Relaxed crystal structures

AgIn2AsSe2 (Cm), relaxed in r2SCAN+rVV10:
{"group": "Cm", "cell": {"a": 14.178, "b": 4.269, "c": 6.113, "beta": 115.33}, "sites": [["Ag", "2a", 0, 0, 0], ["In", "2a", 0.3368, 0, 0.3411], ["In", "2a", 0.6741, 0, 0.6493], ["Se", "2a", 0.503, 0, 0.2552], ["As", "2a", 0.8429, 0, 0.5879], ["Se", "2a", 0.17, 0, 0.9105]]}
